Relaxed structures from a DFT study of the ligand transfer F* + Sn(acac)2 → acac* + SnF(acac), which hands acac to a top La atom (originally bonded to 9 F) on LaF3(0001)

They can include metastable forms and reference structures, such as a clean host or a free molecule. Learned potentials proposed many of the starting structures, and made any amorphous part.

A slab (C10F81H14La27O4Sn), relaxed in r2SCAN+rVV10 with the first 24 atoms held:
137
Lattice="12.3864 0 0 6.1932 10.727 0 0 0 30" pbc="T T F"
F 9.851 0.834 6.003
F 6.738 0.966 6.004
F 1.99 1.778 6.003
F 3.66 4.408 6.004
F 12.938 4.535 6
F 8.18 5.353 6.004
F 9.845 7.982 6
F 6.738 8.114 6.003
F 14.376 8.937 6
F 10.323 3.577 6.57
F 16.513 7.152 6.57
F 10.322 10.725 6.57
F 0 0 7.025
F 6.193 3.575 7.03
F 12.386 7.151 7.018
La 8.314 2.275 7.205
La 4.007 2.389 7.205
La 12.455 2.486 7.204
La 14.505 5.848 7.205
La 10.198 5.968 7.205
La 6.259 6.062 7.205
La 8.312 9.424 7.204
La 16.392 9.543 7.204
La 12.455 9.638 7.205
F 8.26 0.001 8.026
F 2.064 3.574 8.026
F 8.256 7.152 8.027
F 2.294 0.912 8.403
F 5.833 1.136 8.422
F 10.45 1.524 8.413
F 8.483 4.487 8.396
F 12.036 4.713 8.404
F 4.256 5.097 8.421
F 14.676 8.063 8.416
F 5.835 8.291 8.403
F 10.451 8.682 8.406
F 8.066 2.184 9.603
F 12.656 2.323 9.605
F 4.03 2.641 9.626
F 14.265 5.749 9.613
F 6.467 5.909 9.593
F 10.237 6.224 9.582
F 8.067 9.341 9.595
F 12.656 9.474 9.61
F 16.439 9.794 9.618
F 4.135 0.004 10.349
F 10.318 3.577 10.332
F 4.125 7.145 10.338
La 2.117 1.198 10.836
La 10.297 1.231 10.835
La 12.369 4.734 10.834
La 8.293 4.773 10.803
La 6.168 8.311 10.819
La 10.301 8.375 10.826
La 6.167 1.164 10.865
La 4.083 4.797 10.873
La 14.492 8.335 10.856
F 12.379 0 11.027
F 6.188 3.585 11.022
F 12.386 7.156 11.008
F 8.251 7.155 11.238
F 14.434 3.574 11.29
F 14.454 10.722 11.266
F 8.481 2.555 12.044
F 10.336 5.696 12.002
F 5.919 6.099 12.037
F 8.525 9.68 12.034
F 4.153 2.104 12.114
F 12.094 2.531 12.058
F 14.706 6.146 12.081
F 16.539 9.19 12.082
F 12.094 9.661 12.064
F 1.669 1.199 13.194
F 8.06 4.969 13.218
F 12.579 5.076 13.236
F 10.307 0.875 13.284
F 6.503 1.254 13.297
F 4.189 4.483 13.292
F 10.329 8.092 13.281
F 6.448 8.46 13.268
F 14.184 8.502 13.315
F 10.33 3.545 13.626
F 4.108 0.092 13.727
F 4.107 7.092 13.761
La 8.398 2.414 14.445
La 10.333 5.836 14.385
La 6.172 6.026 14.408
La 8.348 9.623 14.425
La 12.28 2.361 14.462
La 16.493 9.362 14.488
La 12.252 9.643 14.468
La 4.133 2.362 14.603
La 14.468 6.029 14.566
F 14.397 3.575 14.668
F 6.275 3.56 14.784
F 8.29 7.177 14.89
F 12.333 7.207 14.968
F 14.454 10.718 14.979
F 18.524 10.659 14.957
F 2.398 0.98 15.594
F 11.822 4.412 15.587
F 8.816 4.496 15.632
F 10.328 1.811 15.727
F 4.29 5.241 15.723
F 5.668 7.966 15.709
F 10.279 9.079 15.719
F 5.65 0.912 15.759
F 15.012 8.037 15.757
O 14.134 5.372 16.996
H 7.328 1.711 17.07
O 3.48 3.173 17.249
H 8.337 3.184 17.314
H 11.867 6.182 17.648
C 13.348 4.649 17.678
H 3.431 0.744 17.84
C 7.706 2.439 17.8
C 2.446 2.641 17.82
O 6.047 4.111 17.753
C 13.632 3.311 18.04
Sn 4.164 5.165 18.024
H 11.252 4.586 18.174
C 12.093 5.278 18.209
H 1.697 0.669 18.261
C 2.615 1.25 18.349
C 6.501 3.103 18.398
H 8.285 1.882 18.535
H 12.873 2.784 18.606
H 12.263 5.554 19.255
H 2.865 1.325 19.412
C 5.975 2.564 19.577
O 4.091 3.968 19.927
H 6.507 1.721 19.995
C 4.856 3.018 20.283
H 3.441 2.182 21.645
C 4.514 2.371 21.597
H 5.066 1.449 21.769
H 4.745 3.076 22.4

A slab (C10F81H14La27O4Sn), relaxed in r2SCAN+rVV10 with the first 24 atoms held:
137
Lattice="12.3864 0 0 6.1932 10.727 0 0 0 30" pbc="T T F"
F 9.851 0.834 6.003
F 6.738 0.966 6.004
F 1.99 1.778 6.003
F 3.66 4.408 6.004
F 12.938 4.535 6
F 8.18 5.353 6.004
F 9.845 7.982 6
F 6.738 8.114 6.003
F 14.376 8.937 6
F 10.323 3.577 6.57
F 16.513 7.152 6.57
F 10.322 10.725 6.57
F 0 0 7.025
F 6.193 3.575 7.03
F 12.386 7.151 7.018
La 8.314 2.275 7.205
La 4.007 2.389 7.205
La 12.455 2.486 7.204
La 14.505 5.848 7.205
La 10.198 5.968 7.205
La 6.259 6.062 7.205
La 8.312 9.424 7.204
La 16.392 9.543 7.204
La 12.455 9.638 7.205
F 2.062 3.572 8.013
F 8.255 7.154 8.01
F 14.454 10.723 8.009
F 2.276 0.896 8.417
F 5.838 1.158 8.419
F 10.47 1.52 8.404
F 8.459 4.478 8.418
F 12.023 4.726 8.409
F 4.282 5.092 8.407
F 14.658 8.06 8.407
F 5.837 8.308 8.421
F 10.47 8.671 8.414
F 8.129 2.118 9.601
F 12.653 2.352 9.604
F 3.982 2.627 9.613
F 14.303 5.715 9.584
F 6.477 5.973 9.617
F 10.17 6.212 9.598
F 8.106 9.295 9.631
F 12.673 9.544 9.612
F 16.394 9.792 9.609
F 4.144 0.003 10.368
F 10.315 3.589 10.389
F 16.514 7.152 10.363
La 2.125 1.216 10.844
La 10.301 1.227 10.819
F 6.2 3.572 10.833
La 12.382 4.73 10.821
La 4.107 4.794 10.831
La 8.287 4.809 10.843
F 12.391 7.157 10.849
La 10.292 8.374 10.843
La 14.493 8.375 10.817
La 6.198 1.145 10.862
La 6.18 8.281 10.864
F 6.206 10.715 10.961
F 14.441 3.577 11.249
F 8.258 7.176 11.31
F 14.475 10.724 11.287
F 8.407 2.615 12.045
F 10.437 5.743 12.041
F 14.613 6.209 12.011
F 4.268 2.093 12.096
F 12.118 2.437 12.052
F 5.901 5.969 12.094
F 16.6 9.238 12.067
F 12.093 9.553 12.083
F 8.527 9.808 12.101
F 3.776 4.435 13.194
F 10.205 0.904 13.26
F 6.636 1.059 13.276
F 1.893 1.491 13.301
F 12.676 4.813 13.253
F 8.118 5.128 13.257
F 10.195 8.092 13.301
F 6.524 8.418 13.307
F 14.266 8.559 13.283
F 10.307 3.573 13.603
F 4.184 7.127 13.7
F 4.209 0.095 13.856
La 8.381 2.377 14.42
La 12.26 2.474 14.448
F 6.176 3.545 14.412
La 10.251 5.842 14.434
La 14.546 6.02 14.387
La 16.523 9.394 14.461
La 8.414 9.6 14.482
La 12.359 9.593 14.509
La 3.984 2.419 14.554
La 6.171 6.009 14.621
F 12.389 0.013 14.775
F 12.362 7.154 14.76
F 14.319 3.612 15.089
F 8.293 7.199 15.093
F 14.51 10.703 15.08
F 8.751 4.377 15.617
F 4.04 5.257 15.556
F 5.871 1.118 15.728
F 10.363 1.81 15.691
F 11.765 4.516 15.69
F 14.979 7.985 15.691
F 10.383 8.974 15.736
F 2.512 0.86 15.753
F 5.626 8.1 15.773
O 6.383 5.183 16.945
O 4.551 2.889 17.04
H 12.294 7.031 17.147
O 12.568 9.87 17.359
H 14.333 3.614 17.452
H 13.825 7.707 17.687
Sn 6.061 1.388 17.813
C 3.999 3.677 17.924
C 5.771 5.462 17.999
C 12.777 7.585 17.959
H 5.885 7.565 18.144
C 12.12 8.923 18.093
C 2.588 3.349 18.299
H 2.487 2.274 18.449
C 4.636 4.759 18.501
O 4.243 0.589 18.573
C 6.206 6.703 18.737
H 7.296 6.727 18.772
H 12.668 6.996 18.869
H 8.079 10.171 18.938
C 11.024 9.041 18.959
C 10.187 10.15 19.045
H 2.254 3.902 19.175
H 4.116 5.236 19.322
H 10.709 8.143 19.471
H 5.791 6.776 19.74
C 8.847 10.026 19.703
H 8.701 9.056 20.173
H 2.526 0.095 20.438

A slab (C10F81H14La27O4Sn), relaxed in r2SCAN+rVV10 with the first 24 atoms held:
137
Lattice="12.3864 0 0 6.1932 10.727 0 0 0 30" pbc="T T F"
F 9.851 0.834 6.003
F 6.738 0.966 6.004
F 1.99 1.778 6.003
F 3.66 4.408 6.004
F 12.938 4.535 6
F 8.18 5.353 6.004
F 9.845 7.982 6
F 6.738 8.114 6.003
F 14.376 8.937 6
F 10.323 3.577 6.57
F 16.513 7.152 6.57
F 10.322 10.725 6.57
F 0 0 7.025
F 6.193 3.575 7.03
F 12.386 7.151 7.018
La 8.314 2.275 7.205
La 4.007 2.389 7.205
La 12.455 2.486 7.204
La 14.505 5.848 7.205
La 10.198 5.968 7.205
La 6.259 6.062 7.205
La 8.312 9.424 7.204
La 16.392 9.543 7.204
La 12.455 9.638 7.205
F 8.258 0.003 8.029
F 2.065 3.575 8.037
F 8.255 7.147 8.037
F 2.298 0.925 8.417
F 5.838 1.122 8.411
F 10.443 1.524 8.417
F 8.485 4.494 8.408
F 12.039 4.704 8.381
F 4.246 5.106 8.412
F 14.681 8.078 8.402
F 5.833 8.276 8.411
F 10.448 8.679 8.397
F 8.047 2.202 9.621
F 12.639 2.309 9.61
F 4.098 2.653 9.611
F 14.247 5.797 9.6
F 6.44 5.86 9.607
F 10.282 6.22 9.588
F 8.057 9.344 9.582
F 12.648 9.467 9.602
F 16.441 9.798 9.624
F 4.121 0.006 10.343
F 10.312 3.572 10.302
F 4.142 7.148 10.334
La 6.155 1.163 10.846
La 12.353 4.727 10.795
La 8.289 4.758 10.832
La 6.179 8.312 10.837
La 14.5 8.343 10.821
La 10.311 8.378 10.807
La 2.1 1.211 10.86
La 10.327 1.243 10.866
La 4.144 4.8 10.855
F 12.392 7.163 11.023
F 18.575 10.724 11.046
F 6.213 3.564 11.084
F 14.458 3.601 11.208
F 8.266 7.15 11.2
F 8.264 0.009 11.266
F 10.257 5.636 12.026
F 8.519 9.649 12.012
F 12.127 9.687 12.045
F 4.094 2.092 12.085
F 8.59 2.562 12.089
F 12.12 2.597 12.085
F 14.782 6.112 12.064
F 5.982 6.153 12.073
F 16.507 9.175 12.087
F 12.518 5.278 13.118
F 1.604 1.12 13.228
F 4.462 4.426 13.246
F 10.358 8.064 13.246
F 10.4 0.861 13.312
F 6.462 1.404 13.281
F 7.996 4.85 13.308
F 14.151 8.411 13.281
F 6.391 8.545 13.294
F 4.144 0.06 13.655
F 10.415 3.561 13.781
F 4.112 7.059 13.781
F 14.456 3.599 14.383
La 10.36 5.86 14.411
La 14.363 6.072 14.419
La 8.362 9.61 14.398
La 12.262 9.636 14.437
La 8.415 2.442 14.483
La 6.108 5.959 14.5
La 16.537 9.36 14.481
La 4.193 2.337 14.567
La 12.347 2.363 14.627
F 8.257 7.141 14.83
F 14.472 10.696 14.861
F 12.329 7.275 15.008
F 6.295 3.571 15.074
F 6.173 10.641 15.097
F 12.144 4.667 15.526
F 2.595 0.872 15.572
F 3.947 5.096 15.627
F 5.735 0.862 15.72
F 8.907 4.48 15.731
F 5.648 7.951 15.745
F 14.997 7.988 15.737
F 10.284 9.017 15.683
F 10.283 1.78 15.778
O 13.332 2.542 16.934
O 3.833 2.894 17.188
H 8.267 5.782 17.284
H 7.412 7.319 17.41
O 5.625 5.477 17.541
Sn 3.522 4.925 17.818
H 6.278 10.615 17.818
H 5.323 0.715 17.89
C 1.142 1.73 17.86
H 11.435 1.305 18.011
C 7.723 6.436 17.973
C 3.639 1.952 18.098
C 12.382 0.861 18.313
C 6.507 5.713 18.447
C 2.405 1.496 18.491
C 4.882 1.352 18.662
H 8.382 6.722 18.79
H 5.611 2.134 18.879
H 2.406 0.745 19.271
H 12.407 0.686 19.389
H 4.684 0.758 19.553
O 4.314 4.236 19.769
C 6.422 5.32 19.785
C 5.389 4.57 20.358
H 7.263 5.568 20.416
H 5.458 3 21.781
C 5.521 4.09 21.774
H 6.454 4.402 22.238
H 4.676 4.459 22.359

A slab (C5F80H7La27O2), relaxed in r2SCAN+rVV10 with the first 24 atoms held:
121
Lattice="12.3864 0 0 6.1932 10.727 0 0 0 30" pbc="T T F"
F 9.851 0.834 6.003
F 6.738 0.966 6.004
F 1.99 1.778 6.003
F 3.66 4.408 6.004
F 12.938 4.535 6
F 8.18 5.353 6.004
F 9.845 7.982 6
F 6.738 8.114 6.003
F 14.376 8.937 6
F 10.323 3.577 6.57
F 16.513 7.152 6.57
F 10.322 10.725 6.57
F 0 0 7.025
F 6.193 3.575 7.03
F 12.386 7.151 7.018
La 8.314 2.275 7.205
La 4.007 2.389 7.205
La 12.455 2.486 7.204
La 14.505 5.848 7.205
La 10.198 5.968 7.205
La 6.259 6.062 7.205
La 8.312 9.424 7.204
La 16.392 9.543 7.204
La 12.455 9.638 7.205
F 8.26 0.002 8.014
F 2.063 3.573 8.007
F 8.256 7.152 8.01
F 2.278 0.897 8.412
F 5.83 1.156 8.418
F 10.469 1.521 8.411
F 8.473 4.474 8.404
F 12.028 4.731 8.418
F 4.275 5.094 8.433
F 14.659 8.048 8.414
F 5.836 8.308 8.405
F 10.467 8.674 8.413
F 8.104 2.148 9.601
F 12.678 2.374 9.606
F 3.975 2.637 9.613
F 14.297 5.701 9.612
F 6.491 5.957 9.599
F 10.178 6.212 9.601
F 8.105 9.297 9.603
F 12.672 9.528 9.607
F 16.39 9.782 9.612
F 4.13 0.005 10.388
F 10.327 3.574 10.37
F 4.125 7.141 10.355
La 6.191 1.147 10.839
La 2.103 1.205 10.836
La 10.282 1.22 10.83
La 8.303 4.782 10.815
La 6.182 8.296 10.822
La 10.281 8.37 10.844
F 6.186 3.585 10.904
La 12.386 4.723 10.853
La 4.068 4.794 10.873
F 12.38 7.147 10.899
La 14.492 8.343 10.854
F 18.572 10.725 10.916
F 14.444 3.567 11.332
F 8.249 7.146 11.283
F 14.454 10.722 11.283
F 8.422 2.591 12.047
F 10.414 5.691 12.048
F 5.883 6.029 12.046
F 4.224 2.154 12.065
F 12.109 2.434 12.054
F 14.648 6.172 12.072
F 16.615 9.214 12.074
F 12.105 9.577 12.064
F 8.435 9.746 12.052
F 10.198 0.885 13.245
F 8.072 5.037 13.238
F 6.5 1.219 13.262
F 1.881 1.414 13.264
F 12.672 4.807 13.295
F 10.15 8.047 13.26
F 6.52 8.35 13.263
F 14.27 8.628 13.263
F 4.046 4.521 13.39
F 10.296 3.555 13.624
F 10.331 10.721 13.646
F 4.114 7.125 13.78
La 10.285 5.822 14.449
La 6.157 6.065 14.418
La 4.086 2.249 14.457
La 8.368 2.401 14.45
La 12.288 2.458 14.451
La 16.48 9.422 14.477
La 8.384 9.559 14.46
La 12.319 9.629 14.473
La 14.51 5.995 14.598
F 12.342 7.172 14.702
F 6.198 3.575 14.755
F 6.2 10.721 14.753
F 8.251 0.03 15.021
F 2.065 3.525 14.997
F 8.271 7.143 15.052
F 2.578 0.825 15.688
F 5.652 0.944 15.688
F 10.353 1.761 15.663
F 8.717 4.42 15.665
F 11.72 4.419 15.675
F 5.693 8.093 15.694
F 14.92 8.134 15.692
F 10.374 8.968 15.679
O 4.266 5.428 15.984
O 14.001 5.699 16.921
H 6.511 4.605 17.07
C 4.505 5.372 17.255
H 6.39 6.341 17.428
C 5.958 5.355 17.643
C 14.532 5.496 18.037
C 3.538 5.342 18.244
H 6.105 5.159 18.702
H 12.786 4.766 18.998
C 13.61 5.445 19.223
H 3.881 5.236 19.264
H 13.174 6.437 19.367
H 14.11 5.139 20.139

A molecule (C5FH7O2Sn), relaxed in r2SCAN+rVV10:
16
C5FH7O2Sn
F -0.412 -0.845 -2.989
Sn -0.693 1.065 -2.659
O 1.031 1.055 -1.401
C 1.154 0.433 -0.29
C 2.562 0.301 0.203
C 0.105 -0.097 0.466
C -1.256 0.002 0.165
C -2.266 -0.568 1.112
O -1.75 0.557 -0.876
H 2.621 -0.162 1.185
H 3.028 1.287 0.229
H 3.126 -0.298 -0.515
H 0.368 -0.596 1.387
H -3.023 0.186 1.331
H -1.819 -0.923 2.038
H -2.776 -1.397 0.616
